Relaxed structures from a DFT study of the reaction La-O-H* + HfCl4 → La-O-HfCl3* + HCl (next cycle's ligand exchange; following O-H* + LaCp3 → O-La(C5H5)2* + CpH and then O-La(C5H5)2* + H2O → O-La(C5H5)(OH)* + CpH and then O-La(C5H5)(OH)* + H2O → O-La(OH)2* + CpH; the grafted La is bonded to two O and two OH of the surface) on α-cristobalite SiO2(101) with 4.9 single silanols per nm²

They can include metastable forms and reference structures, such as a clean host or a free molecule. Learned potentials proposed many of the starting structures, and made any amorphous part.

A slab (C10H25LaO64Si32), relaxed in r2SCAN+rVV10 with the first 40 atoms held:
132
Lattice="12.8567 0 0 -2.0524 12.6918 0 0 0 25" pbc="T T F"
H 7.08 2.814 6
H 3.353 5.987 6
H -0.375 9.16 6
H 8.755 12.333 6
H 1.73 0.184 6.474
H 10.859 3.357 6.474
H 7.132 6.53 6.474
H 3.405 9.703 6.474
O 5.86 1.102 7.332
O 2.133 4.275 7.332
O 11.262 7.448 7.332
O 7.535 10.621 7.332
Si 6.589 2.542 7.355
Si 2.862 5.715 7.355
Si -0.866 8.888 7.355
Si 8.264 12.061 7.355
Si 2.254 0.295 7.843
O 9.267 0.518 7.774
Si 11.383 3.467 7.843
O 5.539 3.691 7.774
Si 7.656 6.64 7.843
O 1.812 6.864 7.774
Si 3.929 9.813 7.843
O 10.941 10.037 7.774
O 0 2.816 7.898
O 9.129 5.989 7.898
O 5.402 9.162 7.898
O 1.675 12.335 7.898
Si 5.232 0.017 8.345
O 2.383 1.84 8.29
Si 1.505 3.19 8.345
O 11.512 5.013 8.29
Si 10.634 6.363 8.345
O 7.785 8.186 8.29
Si 6.907 9.536 8.345
O 4.058 11.358 8.29
O 7.806 2.577 8.414
O 4.078 5.75 8.414
O 0.351 8.923 8.414
O 9.481 12.096 8.414
Si 5.373 4.894 8.843
Si 1.652 8.064 8.849
Si 10.778 11.237 8.85
Si 9.106 1.72 8.853
O 10.407 2.676 8.864
O 6.682 5.842 8.864
O 2.951 9.024 8.864
O -0.772 12.187 8.865
O 5.298 0.637 9.833
O 1.53 3.804 9.839
O 10.661 6.964 9.843
O 6.92 10.192 9.821
O 5.112 4.33 10.324
O 1.471 7.484 10.343
O 10.561 10.654 10.342
O 8.924 1.15 10.357
O 5.54 8.452 11.205
O 1.743 11.707 11.227
Si 4.585 0.433 11.259
O 0.074 2.143 11.254
Si 0.892 3.547 11.3
O 9.248 5.311 11.332
Si 10.044 6.719 11.312
Si 6.281 9.887 11.264
O 3.605 1.658 11.558
O -0.114 4.766 11.647
O 9.022 7.93 11.636
O 5.206 11.038 11.655
Si 5.639 4.498 11.839
Si 9.395 1.328 11.897
O 7.111 3.834 11.928
Si 1.968 7.697 11.869
Si 11.06 10.846 11.868
O 10.868 0.728 12.143
O 3.444 7.094 12.1
O -0.322 10.207 12.057
O 2.079 9.273 12.23
O 9.453 2.876 12.349
O 5.817 6.052 12.262
Si 1.213 10.627 12.301
O -1.663 12.404 12.259
O 5.729 0.389 12.429
Si 12.421 1.098 12.386
O 2.025 3.514 12.445
Si 8.607 4.255 12.373
O 11.212 6.737 12.425
Si 4.994 7.435 12.353
O 7.45 9.924 12.378
Si 5.014 12.209 12.745
O 8.346 0.489 12.808
Si 3.376 2.684 12.824
O 4.614 3.751 12.82
Si -0.305 5.894 12.799
O 0.928 6.943 12.836
Si 8.767 9.062 12.762
O 10.034 10.066 12.847
O 8.655 4.963 13.837
O 5.2 8.157 13.805
O 1.45 11.352 13.753
O -0.23 1.75 13.863
H 6.989 2.516 13.893
H 0.681 1.79 14.185
O 3.268 1.884 14.184
H 6.101 8.132 14.157
O 8.4 8.365 14.187
O 4.68 11.569 14.223
H -0.641 4.298 14.327
O -0.431 5.234 14.266
H 4.758 10.61 14.306
H 8.806 7.513 14.38
H 1.054 10.95 14.539
H 8.268 4.452 14.561
C 6.793 2.419 14.949
H 5.185 3.922 15.291
La 4.721 0.563 15.394
H 8.171 0.779 15.569
C 5.827 3.148 15.683
C 7.389 1.478 15.826
H -0.501 11.74 15.979
H 1.516 9.966 16.351
C 0.386 11.885 16.583
C 1.446 10.966 16.763
C 5.812 2.643 16.997
C 6.777 1.612 17.085
C 2.712 0.331 17.372
H 2.083 1.206 17.459
C 2.372 11.538 17.664
H 5.185 2.999 17.802
H 7.017 1.04 17.97
H 3.278 11.071 18.025
C 3.929 0.108 18.051
H 4.393 0.78 18.756

A slab (C10H25LaO64Si32), relaxed in r2SCAN+rVV10 with the first 40 atoms held:
132
Lattice="12.8567 0 0 -2.0524 12.6918 0 0 0 25" pbc="T T F"
H 7.08 2.814 6
H 3.353 5.987 6
H -0.375 9.16 6
H 8.755 12.333 6
H 1.73 0.184 6.474
H 10.859 3.357 6.474
H 7.132 6.53 6.474
H 3.405 9.703 6.474
O 5.86 1.102 7.332
O 2.133 4.275 7.332
O 11.262 7.448 7.332
O 7.535 10.621 7.332
Si 6.589 2.542 7.355
Si 2.862 5.715 7.355
Si -0.866 8.888 7.355
Si 8.264 12.061 7.355
Si 2.254 0.295 7.843
O 9.267 0.518 7.774
Si 11.383 3.467 7.843
O 5.539 3.691 7.774
Si 7.656 6.64 7.843
O 1.812 6.864 7.774
Si 3.929 9.813 7.843
O 10.941 10.037 7.774
O 0 2.816 7.898
O 9.129 5.989 7.898
O 5.402 9.162 7.898
O 1.675 12.335 7.898
Si 5.232 0.017 8.345
O 2.383 1.84 8.29
Si 1.505 3.19 8.345
O 11.512 5.013 8.29
Si 10.634 6.363 8.345
O 7.785 8.186 8.29
Si 6.907 9.536 8.345
O 4.058 11.358 8.29
O 7.806 2.577 8.414
O 4.078 5.75 8.414
O 0.351 8.923 8.414
O 9.481 12.096 8.414
Si 5.373 4.894 8.845
Si 9.104 1.719 8.853
O 10.406 2.675 8.866
O 6.684 5.838 8.868
Si 1.652 8.068 8.855
O 2.959 9.016 8.861
Si 10.781 11.237 8.859
O -0.779 12.199 8.861
O 5.277 0.668 9.82
O 1.521 3.823 9.826
O 6.946 10.181 9.82
O 10.647 6.942 9.855
O 5.111 4.337 10.338
O 8.906 1.151 10.354
O 1.464 7.515 10.36
O 10.606 10.669 10.361
O 1.764 11.637 11.134
Si 4.584 0.354 11.242
O 5.595 8.412 11.208
O 0.026 2.182 11.251
Si 0.85 3.575 11.263
Si 10.032 6.725 11.328
Si 6.3 9.869 11.257
O 9.255 5.306 11.401
O 3.573 1.568 11.6
O -0.136 4.801 11.613
O 9.016 7.937 11.648
O 5.204 11.008 11.602
Si 9.377 1.297 11.895
Si 5.645 4.485 11.853
Si 1.971 7.75 11.885
Si -1.742 10.864 11.894
O 7.112 3.826 11.952
O 10.86 0.708 12.112
O 3.443 7.107 12.082
O -0.273 10.264 12.125
O 5.781 6.024 12.323
O 2.091 9.294 12.296
O -1.661 12.437 12.276
O 5.757 0.366 12.38
Si 12.401 1.106 12.373
O 9.444 2.842 12.371
O 2.019 3.55 12.381
Si 8.61 4.226 12.415
O 11.21 6.77 12.441
Si 4.99 7.435 12.359
O 7.461 9.942 12.378
Si 1.276 10.708 12.412
Si 3.346 2.705 12.72
Si 5.012 12.158 12.718
O 8.35 0.435 12.804
O 4.626 3.677 12.824
Si -0.304 5.924 12.765
O 0.945 6.939 12.844
Si 8.783 9.09 12.765
O 10.055 10.08 12.843
O 1.591 11.498 13.735
O 5.176 8.184 13.799
O -0.134 1.722 13.852
H 6.831 2.366 13.921
O 8.641 4.897 13.897
H 12.416 2.615 14.053
O -0.454 5.073 14.147
H 4.657 10.468 14.122
O 3.099 1.983 14.182
H 6.076 8.199 14.154
O 8.412 8.398 14.194
O 4.709 11.435 14.163
H 2.168 1.748 14.328
H 8.798 7.537 14.384
H 8.24 4.369 14.6
C 6.64 2.186 14.969
H -0.527 5.543 14.98
La 4.624 0.153 15.373
H 4.986 3.613 15.425
H 8.103 0.589 15.49
C 7.291 1.235 15.787
C 5.652 2.831 15.757
H -0.825 12.59 15.854
H 0.429 10.237 15.97
C 0.021 12.354 16.487
C 0.666 11.106 16.565
C 5.696 2.275 17.048
C 6.697 1.28 17.065
C 2.715 0.544 17.392
C 1.716 11.214 17.503
H 2.442 1.574 17.58
H 2.388 10.42 17.802
H 6.987 0.683 17.919
H 5.07 2.562 17.88
C 1.703 12.528 18.026
H 4.423 0.225 18.779

A slab (C10H25LaO64Si32), relaxed in r2SCAN+rVV10 with the first 40 atoms held:
132
Lattice="12.8567 0 0 -2.0524 12.6918 0 0 0 25" pbc="T T F"
H 7.08 2.814 6
H 3.353 5.987 6
H -0.375 9.16 6
H 8.755 12.333 6
H 1.73 0.184 6.474
H 10.859 3.357 6.474
H 7.132 6.53 6.474
H 3.405 9.703 6.474
O 5.86 1.102 7.332
O 2.133 4.275 7.332
O 11.262 7.448 7.332
O 7.535 10.621 7.332
Si 6.589 2.542 7.355
Si 2.862 5.715 7.355
Si -0.866 8.888 7.355
Si 8.264 12.061 7.355
Si 2.254 0.295 7.843
O 9.267 0.518 7.774
Si 11.383 3.467 7.843
O 5.539 3.691 7.774
Si 7.656 6.64 7.843
O 1.812 6.864 7.774
Si 3.929 9.813 7.843
O 10.941 10.037 7.774
O 0 2.816 7.898
O 9.129 5.989 7.898
O 5.402 9.162 7.898
O 1.675 12.335 7.898
Si 5.232 0.017 8.345
O 2.383 1.84 8.29
Si 1.505 3.19 8.345
O 11.512 5.013 8.29
Si 10.634 6.363 8.345
O 7.785 8.186 8.29
Si 6.907 9.536 8.345
O 4.058 11.358 8.29
O 7.806 2.577 8.414
O 4.078 5.75 8.414
O 0.351 8.923 8.414
O 9.481 12.096 8.414
Si 5.373 4.895 8.847
Si 9.105 1.719 8.853
O 10.406 2.676 8.865
O 6.684 5.839 8.869
Si 1.647 8.068 8.851
O 2.96 9.009 8.863
Si 10.783 11.238 8.856
O -0.778 12.202 8.86
O 5.289 0.669 9.82
O 1.535 3.829 9.822
O 6.956 10.146 9.837
O 10.641 6.947 9.852
O 5.115 4.35 10.347
O 1.409 7.511 10.346
O 8.914 1.15 10.355
O 10.622 10.669 10.356
O 1.824 11.599 11.129
Si 4.613 0.332 11.245
O 0.032 2.187 11.231
Si 0.865 3.573 11.258
Si 10.036 6.739 11.332
O 5.602 8.416 11.281
Si 6.345 9.856 11.296
O 9.257 5.32 11.41
O 3.579 1.526 11.608
O -0.113 4.798 11.618
O 5.257 11.01 11.624
O 9.025 7.949 11.663
Si 9.398 1.303 11.892
Si 5.641 4.475 11.866
Si 1.955 7.712 11.858
Si -1.706 10.878 11.881
O 7.117 3.838 11.957
O 3.42 7.026 11.959
O 10.881 0.712 12.106
O -0.24 10.267 12.102
O -1.619 12.454 12.247
Si 4.933 7.408 12.349
O 2.11 9.247 12.295
O 5.787 0.361 12.381
Si 12.425 1.109 12.357
O 9.461 2.851 12.357
O 2.033 3.526 12.375
Si 8.619 4.23 12.414
O 5.743 6.007 12.386
O 11.226 6.779 12.427
O 7.501 9.918 12.418
Si 1.315 10.676 12.404
Si 3.35 2.67 12.72
Si 5.047 12.164 12.729
O 8.376 0.453 12.816
O 4.635 3.638 12.824
Si -0.309 5.915 12.77
Si 8.849 9.095 12.806
O 10.09 10.124 12.838
O 0.962 6.905 12.853
O 1.633 11.464 13.729
O -0.104 1.723 13.836
O 5.034 8.202 13.777
H 6.827 2.374 13.924
O 8.651 4.883 13.907
H -0.418 2.612 14.045
H 4.753 10.477 14.143
O 3.097 1.955 14.183
O -0.498 5.078 14.155
O 4.743 11.446 14.177
H 2.165 1.722 14.327
H 8.483 7.489 14.307
O 8.723 8.419 14.27
H 8.25 4.341 14.6
H 4.782 7.732 14.575
H 11.862 5.491 14.865
C 6.638 2.194 14.971
La 4.643 0.134 15.367
H 4.959 3.592 15.421
H 8.123 0.62 15.496
C 7.301 1.253 15.792
C 5.638 2.824 15.757
H 0.448 10.209 15.949
H -0.804 12.563 15.877
C 0.05 12.32 16.496
C 0.694 11.07 16.551
C 5.688 2.271 17.049
C 6.704 1.29 17.068
C 2.753 0.497 17.408
C 1.754 11.165 17.48
H 2.481 1.524 17.612
H 2.426 10.366 17.764
H 7.001 0.699 17.923
H 5.056 2.548 17.879
C 1.747 12.473 18.021
H 4.474 0.159 18.773

A slab (C10H25LaO64Si32), relaxed in r2SCAN+rVV10 with the first 40 atoms held:
132
Lattice="12.8567 0 0 -2.0524 12.6918 0 0 0 25" pbc="T T F"
H 7.08 2.814 6
H 3.353 5.987 6
H -0.375 9.16 6
H 8.755 12.333 6
H 1.73 0.184 6.474
H 10.859 3.357 6.474
H 7.132 6.53 6.474
H 3.405 9.703 6.474
O 5.86 1.102 7.332
O 2.133 4.275 7.332
O 11.262 7.448 7.332
O 7.535 10.621 7.332
Si 6.589 2.542 7.355
Si 2.862 5.715 7.355
Si -0.866 8.888 7.355
Si 8.264 12.061 7.355
Si 2.254 0.294 7.843
O 9.266 0.518 7.774
Si 11.383 3.467 7.843
O 5.539 3.691 7.774
Si 7.656 6.64 7.843
O 1.812 6.864 7.774
Si 3.929 9.813 7.843
O 10.942 10.037 7.774
O 0 2.816 7.898
O 9.129 5.989 7.898
O 5.402 9.162 7.898
O 1.675 12.335 7.898
Si 5.232 0.017 8.345
O 2.383 1.84 8.29
Si 1.505 3.19 8.345
O 11.512 5.013 8.29
Si 10.634 6.363 8.345
O 7.785 8.186 8.29
Si 6.907 9.536 8.345
O 4.058 11.358 8.29
O 7.806 2.577 8.414
O 4.078 5.75 8.414
O 0.351 8.923 8.414
O 9.48 12.096 8.414
Si 5.373 4.894 8.844
Si 1.652 8.064 8.849
Si 9.106 1.72 8.854
O 10.407 2.676 8.865
O 6.682 5.842 8.864
O 2.951 9.024 8.864
Si 10.777 11.238 8.85
O -0.772 12.187 8.866
O 5.299 0.638 9.833
O 1.529 3.804 9.839
O 10.661 6.964 9.843
O 6.921 10.193 9.82
O 5.113 4.331 10.325
O 1.472 7.484 10.344
O 10.561 10.654 10.342
O 8.923 1.15 10.356
O 5.544 8.45 11.204
O 1.745 11.705 11.226
Si 4.586 0.431 11.259
O 0.077 2.14 11.256
Si 0.893 3.546 11.301
O 9.251 5.308 11.332
Si 10.045 6.717 11.312
Si 6.282 9.886 11.264
O 3.606 1.656 11.559
O 9.022 7.927 11.639
O -0.115 4.764 11.651
O 5.206 11.036 11.655
Si 5.641 4.497 11.84
Si 9.396 1.325 11.896
O 7.112 3.833 11.929
Si 1.97 7.697 11.869
Si 11.061 10.845 11.868
O 10.869 0.724 12.138
O 3.446 7.094 12.1
O -0.321 10.206 12.055
O 2.08 9.272 12.231
O 9.455 2.872 12.348
O 5.819 6.051 12.264
Si 1.214 10.626 12.3
O -1.662 12.402 12.261
O 5.73 0.386 12.43
Si 12.42 1.095 12.387
O 2.028 3.514 12.445
Si 8.609 4.252 12.373
O 11.213 6.735 12.426
Si 4.997 7.435 12.353
O 7.452 9.924 12.377
Si 5.014 12.207 12.746
O 8.347 0.486 12.808
Si 3.378 2.683 12.825
O 4.617 3.749 12.821
Si -0.302 5.895 12.801
O 0.932 6.942 12.837
Si 8.767 9.061 12.763
O 10.037 10.062 12.847
O 8.659 4.957 13.838
O 5.203 8.158 13.804
O 1.449 11.351 13.752
O -0.24 1.745 13.865
H 6.995 2.512 13.897
H 0.671 1.805 14.186
O 3.269 1.885 14.184
H 6.104 8.134 14.156
O 8.399 8.368 14.188
O 4.683 11.565 14.223
H 12.154 4.327 14.342
O -0.416 5.242 14.272
H 4.76 10.606 14.304
H 8.809 7.519 14.387
H 1.052 10.951 14.537
H 8.266 4.447 14.559
C 6.795 2.417 14.953
H 5.186 3.921 15.288
La 4.718 0.561 15.393
H 8.17 0.776 15.579
C 5.827 3.147 15.683
C 7.387 1.476 15.832
H -0.51 11.755 15.973
H 1.495 9.967 16.349
C 0.377 11.893 16.579
C 1.431 10.968 16.76
C 5.807 2.642 16.996
C 6.772 1.611 17.089
C 2.709 0.337 17.37
H 2.087 1.216 17.459
C 2.36 11.533 17.662
H 5.175 2.997 17.798
H 7.007 1.039 17.975
H 3.262 11.059 18.023
C 3.924 0.106 18.05
H 4.391 0.774 18.757

A slab (C5H21LaO65Si32), relaxed in r2SCAN+rVV10 with the first 40 atoms held:
124
Lattice="12.8567 0 0 -2.0524 12.6918 0 0 0 25" pbc="T T F"
H 7.08 2.814 6
H 3.353 5.987 6
H -0.375 9.16 6
H 8.755 12.333 6
H 1.73 0.184 6.474
H 10.859 3.357 6.474
H 7.132 6.53 6.474
H 3.405 9.703 6.474
O 5.86 1.102 7.332
O 2.133 4.275 7.332
O 11.262 7.448 7.332
O 7.535 10.621 7.332
Si 6.589 2.542 7.355
Si 2.862 5.715 7.355
Si -0.866 8.888 7.355
Si 8.264 12.061 7.355
Si 2.254 0.294 7.843
O 9.266 0.518 7.774
Si 11.383 3.467 7.843
O 5.539 3.691 7.774
Si 7.656 6.64 7.843
O 1.812 6.864 7.774
Si 3.929 9.813 7.843
O 10.942 10.037 7.774
O 0 2.816 7.898
O 9.129 5.989 7.898
O 5.402 9.162 7.898
O 1.675 12.335 7.898
Si 5.232 0.017 8.345
O 2.383 1.84 8.29
Si 1.505 3.19 8.345
O 11.512 5.013 8.29
Si 10.634 6.363 8.345
O 7.785 8.186 8.29
Si 6.907 9.536 8.345
O 4.058 11.358 8.29
O 7.806 2.577 8.414
O 4.078 5.75 8.414
O 0.351 8.923 8.414
O 9.48 12.096 8.414
Si 5.374 4.894 8.847
Si 9.107 1.722 8.852
O 10.408 2.676 8.864
O 6.682 5.843 8.864
Si 1.652 8.065 8.851
O 2.952 9.024 8.863
Si 10.777 11.237 8.852
O -0.773 12.187 8.865
O 5.287 0.616 9.843
O 1.526 3.817 9.831
O 10.658 6.968 9.841
O 6.926 10.19 9.82
O 5.132 4.329 10.332
O 1.469 7.492 10.348
O 10.556 10.658 10.343
O 8.924 1.164 10.36
O 0.07 2.148 11.238
O 5.508 8.474 11.203
Si 4.561 0.431 11.267
Si 0.873 3.561 11.284
O 9.21 5.334 11.319
Si 10.026 6.734 11.305
Si 6.269 9.898 11.257
O 1.712 11.714 11.278
O 3.605 1.682 11.545
O -0.145 4.771 11.625
O 9.012 7.953 11.622
O 5.209 11.076 11.617
Si 9.396 1.357 11.897
Si 5.633 4.512 11.856
Si 1.949 7.704 11.88
Si 11.049 10.852 11.873
O 7.099 3.843 11.997
O 10.864 0.752 12.15
O 3.427 7.101 12.114
O -0.343 10.202 12.067
O 9.457 2.905 12.349
O 5.806 6.072 12.257
O 2.056 9.275 12.256
O -1.672 12.414 12.253
O 5.716 0.403 12.443
Si 12.422 1.11 12.38
O 2.009 3.546 12.426
Si 8.605 4.28 12.383
O 11.186 6.738 12.427
Si 4.976 7.452 12.355
O 7.424 9.93 12.384
Si 1.184 10.626 12.361
Si 5.022 12.23 12.721
O 8.334 0.53 12.808
Si 3.353 2.711 12.806
O 4.597 3.771 12.832
Si -0.331 5.89 12.79
O 0.906 6.933 12.83
Si 8.749 9.074 12.758
O 10.006 10.087 12.846
O -0.215 1.778 13.848
O 8.695 5.009 13.836
O 5.193 8.176 13.804
O 1.408 11.347 13.794
H 0.694 1.782 14.178
O 3.227 1.9 14.157
H 7.207 2.585 14.245
O -0.465 5.208 14.246
H 6.095 8.15 14.152
O 8.388 8.36 14.176
O 4.709 11.58 14.196
H -0.595 4.255 14.289
H 4.76 10.619 14.284
H 8.795 7.505 14.355
H 8.383 4.508 14.599
H 1.247 11.033 14.726
La 4.746 0.516 15.193
C 6.843 2.4 15.246
H 5.19 3.877 15.458
H 8.108 0.692 15.915
C 5.767 3.067 15.877
C 7.295 1.375 16.113
O 1.637 11.578 16.298
C 5.543 2.441 17.12
H 1.342 11.121 17.086
C 6.491 1.4 17.269
H 4.794 2.725 17.846
H 6.589 0.748 18.126

A slab (C5H21LaO65Si32), relaxed in r2SCAN+rVV10 with the first 40 atoms held:
124
Lattice="12.8567 0 0 -2.0524 12.6918 0 0 0 25" pbc="T T F"
H 7.08 2.814 6
H 3.353 5.987 6
H -0.375 9.16 6
H 8.755 12.333 6
H 1.73 0.184 6.474
H 10.859 3.357 6.474
H 7.132 6.53 6.474
H 3.405 9.703 6.474
O 5.86 1.102 7.332
O 2.133 4.275 7.332
O 11.262 7.448 7.332
O 7.535 10.621 7.332
Si 6.589 2.542 7.355
Si 2.862 5.715 7.355
Si -0.866 8.888 7.355
Si 8.264 12.061 7.355
Si 2.254 0.294 7.843
O 9.266 0.518 7.774
Si 11.383 3.467 7.843
O 5.539 3.691 7.774
Si 7.656 6.64 7.843
O 1.812 6.864 7.774
Si 3.929 9.813 7.843
O 10.942 10.037 7.774
O 0 2.816 7.898
O 9.129 5.989 7.898
O 5.402 9.162 7.898
O 1.675 12.335 7.898
Si 5.232 0.017 8.345
O 2.383 1.84 8.29
Si 1.505 3.19 8.345
O 11.512 5.013 8.29
Si 10.634 6.363 8.345
O 7.785 8.186 8.29
Si 6.907 9.536 8.345
O 4.058 11.358 8.29
O 7.806 2.577 8.414
O 4.078 5.75 8.414
O 0.351 8.923 8.414
O 9.48 12.096 8.414
Si 1.65 8.064 8.849
Si 10.776 11.237 8.848
Si 9.109 1.72 8.853
O 10.407 2.679 8.862
Si 5.378 4.893 8.857
O 6.68 5.851 8.86
O 2.95 9.024 8.865
O -0.772 12.185 8.866
O 5.266 0.621 9.842
O 1.524 3.822 9.828
O 10.652 7.005 9.823
O 6.907 10.194 9.82
O 1.453 7.485 10.344
O 10.54 10.645 10.331
O 8.949 1.143 10.354
O 5.198 4.338 10.358
O 9.172 5.356 11.237
O 5.43 8.544 11.221
Si 4.546 0.475 11.272
O 0.06 2.171 11.25
Si 0.86 3.584 11.277
Si 9.969 6.764 11.26
Si 6.231 9.95 11.259
O 1.668 11.765 11.309
O 3.6 1.737 11.54
O -0.161 4.805 11.585
O 8.955 7.978 11.585
O 5.212 11.156 11.621
Si 9.407 1.376 11.893
Si 5.638 4.564 11.904
Si 1.914 7.704 11.879
Si 11.017 10.852 11.861
O 3.386 7.114 12.145
O -0.375 10.197 12.066
O 10.871 0.776 12.2
O 7.109 3.948 12.162
O 2.018 9.283 12.234
O -1.68 12.413 12.222
O 9.492 2.944 12.256
O 5.78 6.141 12.257
Si 1.15 10.634 12.333
O 5.689 0.427 12.443
Si 12.436 1.121 12.395
O 1.987 3.603 12.425
Si 8.657 4.318 12.38
O 11.124 6.774 12.394
Si 4.932 7.504 12.37
O 7.391 9.956 12.385
Si -0.402 5.918 12.737
Si 8.708 9.086 12.741
Si 5.013 12.298 12.749
O 8.328 0.595 12.813
Si 3.334 2.759 12.811
O 4.563 3.833 12.842
O 0.855 6.936 12.83
O 9.976 10.088 12.835
O 8.901 4.996 13.846
O 5.14 8.226 13.821
O 1.362 11.298 13.822
O -0.116 1.751 13.862
H 0.816 1.738 14.136
O 3.155 1.936 14.147
H 9.81 4.953 14.174
O -0.747 5.204 14.158
H 6.035 8.179 14.185
O 8.357 8.355 14.151
O 4.699 11.602 14.202
H 8.709 7.47 14.3
H 4.813 10.646 14.27
H -0.287 4.386 14.375
H 1.085 10.801 14.602
La 4.722 0.549 15.196
O 6.42 1.836 15.182
H 7.168 2.433 15.154
H 1.713 10.036 16.566
H -0.299 11.844 16.568
C 1.761 11.058 16.926
C 0.703 11.995 16.949
C 3.222 0.468 17.595
C 2.88 11.644 17.563
H 3.839 11.171 17.725
H 2.644 1.362 17.783
C 4.564 0.247 17.981
H 5.197 0.946 18.51

A slab (C5H21LaO65Si32), relaxed in r2SCAN+rVV10 with the first 40 atoms held:
124
Lattice="12.8567 0 0 -2.0524 12.6918 0 0 0 25" pbc="T T F"
H 7.08 2.814 6
H 3.353 5.987 6
H -0.375 9.16 6
H 8.755 12.333 6
H 1.73 0.184 6.474
H 10.859 3.357 6.474
H 7.132 6.53 6.474
H 3.405 9.703 6.474
O 5.86 1.102 7.332
O 2.133 4.275 7.332
O 11.262 7.448 7.332
O 7.535 10.621 7.332
Si 6.589 2.542 7.355
Si 2.862 5.715 7.355
Si -0.866 8.888 7.355
Si 8.264 12.061 7.355
Si 2.254 0.294 7.843
O 9.266 0.518 7.774
Si 11.383 3.467 7.843
O 5.539 3.691 7.774
Si 7.656 6.64 7.843
O 1.812 6.864 7.774
Si 3.929 9.813 7.843
O 10.942 10.037 7.774
O 0 2.816 7.898
O 9.129 5.989 7.898
O 5.402 9.162 7.898
O 1.675 12.335 7.898
Si 5.232 0.017 8.345
O 2.383 1.84 8.29
Si 1.505 3.19 8.345
O 11.512 5.013 8.29
Si 10.634 6.363 8.345
O 7.785 8.186 8.29
Si 6.907 9.536 8.345
O 4.058 11.358 8.29
O 7.806 2.577 8.414
O 4.078 5.75 8.414
O 0.351 8.923 8.414
O 9.48 12.096 8.414
Si 5.372 4.894 8.848
Si 1.652 8.064 8.848
Si 9.107 1.721 8.854
O 10.407 2.677 8.864
O 6.682 5.842 8.864
O 2.95 9.026 8.865
Si 10.777 11.238 8.85
O -0.772 12.186 8.865
O 5.285 0.619 9.842
O 1.531 3.824 9.828
O 10.654 6.96 9.845
O 6.926 10.195 9.818
O 5.118 4.332 10.332
O 1.472 7.484 10.342
O 10.56 10.657 10.342
O 8.934 1.158 10.359
O 0.093 2.153 11.239
O 5.516 8.481 11.202
Si 4.581 0.451 11.276
Si 0.887 3.57 11.284
Si 10.034 6.729 11.315
Si 6.273 9.908 11.259
O 1.707 11.742 11.305
O 9.227 5.328 11.354
O 3.629 1.702 11.563
O -0.134 4.778 11.625
O 9.022 7.951 11.631
O 5.217 11.08 11.634
Si 9.411 1.347 11.897
Si 5.64 4.512 11.851
Si 1.964 7.696 11.869
Si 11.053 10.855 11.87
O 7.1 3.829 11.954
O 10.888 0.755 12.145
O 3.441 7.099 12.105
O -0.338 10.198 12.07
O 5.828 6.075 12.243
O 2.069 9.274 12.229
O 9.467 2.896 12.344
Si 4.992 7.45 12.348
Si 1.192 10.617 12.334
O -1.651 12.414 12.25
O 5.73 0.39 12.443
Si 12.443 1.115 12.379
O 2.023 3.566 12.424
Si 8.593 4.256 12.384
O 11.202 6.751 12.429
O 7.435 9.933 12.381
Si 5.04 12.235 12.748
O 8.373 0.506 12.812
Si 3.367 2.735 12.822
O 4.605 3.797 12.845
Si -0.318 5.896 12.789
O 0.921 6.941 12.832
Si 8.757 9.078 12.761
O 10.017 10.091 12.849
O -0.182 1.776 13.848
O 5.199 8.169 13.8
O 1.412 11.281 13.827
O 8.637 4.958 13.854
H 0.734 1.799 14.162
O 3.225 1.933 14.175
O -0.461 5.217 14.246
H 6.099 8.143 14.155
O 8.396 8.377 14.185
O 4.727 11.554 14.21
H -0.548 4.26 14.293
H 4.799 10.592 14.27
H 8.82 7.534 14.383
H 8.196 4.479 14.563
H 1.099 10.786 14.593
La 4.808 0.561 15.179
O 6.648 1.726 15.172
H 7.583 1.661 15.377
H 2.227 10.058 16.636
H -0.004 11.586 16.623
C 2.143 11.08 16.986
C 0.973 11.875 16.987
C 3.339 0.418 17.595
C 3.175 11.821 17.605
H 2.653 1.238 17.755
H 4.189 11.483 17.769
C 4.699 0.381 17.981
H 5.238 1.172 18.484
